Relaxed structures: Fm-3m CoSi2(111) on Fm-3m Li2O(111)

3 cells of CoSi2(111) on 4 of Li2O(111), with [11-2] along [10-1]; the film is strained by −0.7% and −0.7% in the plane and +0.7% along its normal. The learned potential PET-MAD placed the film on the substrate, for up to three pairs of terminations. DFT then relaxed up to 6 Å on each side of the interface, with the rest of the substrate held and the rest of the film rigid, and the same atoms of each slab alone.

The interface (12 Co, 56 Li, 28 O and 24 Si atoms), relaxed in r2SCAN+rVV10:
120
Lattice="6.4555 0 0 -3.2277 5.5906 0 0 0 43.2" pbc="T T F"
Li 0.002 1.861 6.532
Li 3.23 1.861 6.532
Li -1.612 4.657 6.532
Li 1.616 4.657 6.532
O -1.611 2.794 7.159
O 1.616 2.794 7.159
O -3.225 5.589 7.159
O 0.003 5.589 7.159
Li 1.618 0.932 7.818
Li 4.846 0.932 7.818
Li 0.004 3.727 7.818
Li 3.232 3.727 7.818
Li 1.614 2.793 9.13
Li 4.842 2.793 9.13
Li 0 5.588 9.13
Li 3.228 5.588 9.13
O 1.619 0.931 9.787
O 4.846 0.931 9.787
O 0.005 3.726 9.787
O 3.232 3.726 9.787
Li 0.001 1.862 10.433
Li 3.229 1.862 10.433
Li -1.613 4.657 10.433
Li 1.615 4.657 10.433
Li 1.614 0.932 11.739
Li 4.842 0.932 11.739
Li 0 3.727 11.739
Li 3.228 3.727 11.739
O 0 1.864 12.398
O 3.228 1.864 12.398
O -1.614 4.659 12.398
O 1.614 4.659 12.398
Li 0 0 13.056
Li 3.228 0 13.056
Li -1.614 2.795 13.056
Li 1.614 2.795 13.056
Li 0 1.864 14.374
Li 3.228 1.864 14.374
Li -1.614 4.659 14.374
Li 1.614 4.659 14.374
O 0 0 15.033
O 3.228 0 15.033
O -1.614 2.795 15.033
O 1.614 2.795 15.033
Li 1.614 0.932 15.692
Li 4.842 0.932 15.692
Li 0 3.727 15.692
Li 3.228 3.727 15.692
Li 0 0 17.01
Li 3.228 0 17.01
Li -1.614 2.795 17.01
Li 1.614 2.795 17.01
O 1.614 0.932 17.668
O 4.842 0.932 17.668
O 0 3.727 17.668
O 3.228 3.727 17.668
Li 0 1.864 18.327
Li 3.228 1.864 18.327
Li -1.614 4.659 18.327
Li 1.614 4.659 18.327
Li 4.842 0.927 19.646
Li 0.004 3.729 19.646
Li 3.225 3.728 19.645
Li 1.615 0.931 19.652
O -0.005 1.867 20.314
O 3.234 1.868 20.31
O -1.614 4.649 20.309
O 1.617 4.657 20.294
Li 0.003 0 20.965
Li 3.228 0 20.964
Li -1.613 2.793 20.951
Li 1.614 2.792 20.965
Li -0.015 1.861 22.317
Li 3.247 1.881 22.313
Li 1.62 4.642 22.275
Li -1.618 4.652 22.308
O 0.007 0.003 22.927
O 1.62 2.812 22.931
O -0.003 5.577 22.903
O 4.836 2.775 23.027
Li 1.632 0.966 23.54
Li 4.832 0.845 23.641
Li 0.004 3.723 23.648
Li 3.224 3.769 23.703
Si 4.65 2.345 26.015
Si 1.439 4.149 26.1
Si 1.388 0.416 26.151
Co 3.578 0.45 26.71
Co 0.331 2.301 26.764
Co 3.564 4.15 26.791
Si 5.711 0.441 27.537
Si 2.493 2.294 27.538
Si -0.729 4.168 27.53
Si 3.568 0.437 29.03
Si 0.34 2.297 29.053
Si 3.566 4.161 29.067
Co 5.71 0.439 29.835
Co 2.493 2.29 29.835
Co -0.729 4.168 29.83
Si 1.411 0.432 30.596
Si 4.644 2.303 30.596
Si 1.418 4.159 30.597
Si 5.717 0.432 32.121
Si 2.49 2.296 32.121
Si -0.738 4.159 32.121
Co 1.411 0.431 32.905
Co 4.639 2.295 32.905
Co 1.411 4.159 32.905
Si 3.565 0.432 33.692
Si 0.337 2.296 33.692
Si 3.565 4.159 33.692
Si 1.413 0.433 35.201
Si 4.641 2.297 35.201
Si 1.413 4.16 35.201
Co 3.564 0.432 35.996
Co 0.337 2.296 35.996
Co 3.564 4.159 35.996
Si 5.715 0.435 36.625
Si 2.487 2.299 36.625
Si -0.74 4.162 36.625

The strained slab of Fm-3m CoSi2(111) alone (12 Co and 24 Si atoms), relaxed in r2SCAN+rVV10:
36
Lattice="6.4555 0 0 -3.2277 5.5906 0 0 0 24" pbc="T T F"
Si 1.424 0.435 6.717
Si 4.652 2.299 6.717
Si 1.424 4.162 6.717
Co 3.577 0.436 7.391
Co 0.349 2.3 7.391
Co 3.577 4.163 7.391
Si 5.73 0.439 8.167
Si 2.502 2.302 8.167
Si -0.726 4.166 8.167
Si 3.576 0.436 9.68
Si 0.348 2.299 9.68
Si 3.576 4.163 9.68
Co 5.728 0.435 10.467
Co 2.5 2.299 10.467
Co -0.728 4.162 10.467
Si 1.424 0.434 11.228
Si 4.651 2.298 11.228
Si 1.424 4.162 11.228
Si 5.728 0.435 12.754
Si 2.5 2.299 12.754
Si -0.728 4.162 12.754
Co 1.421 0.434 13.538
Co 4.649 2.298 13.538
Co 1.421 4.162 13.538
Si 3.575 0.435 14.325
Si 0.348 2.299 14.325
Si 3.575 4.162 14.325
Si 1.424 0.436 15.834
Si 4.651 2.3 15.834
Si 1.424 4.163 15.834
Co 3.575 0.435 16.629
Co 0.347 2.299 16.629
Co 3.575 4.162 16.629
Si 5.726 0.438 17.258
Si 2.498 2.302 17.258
Si -0.73 4.165 17.258
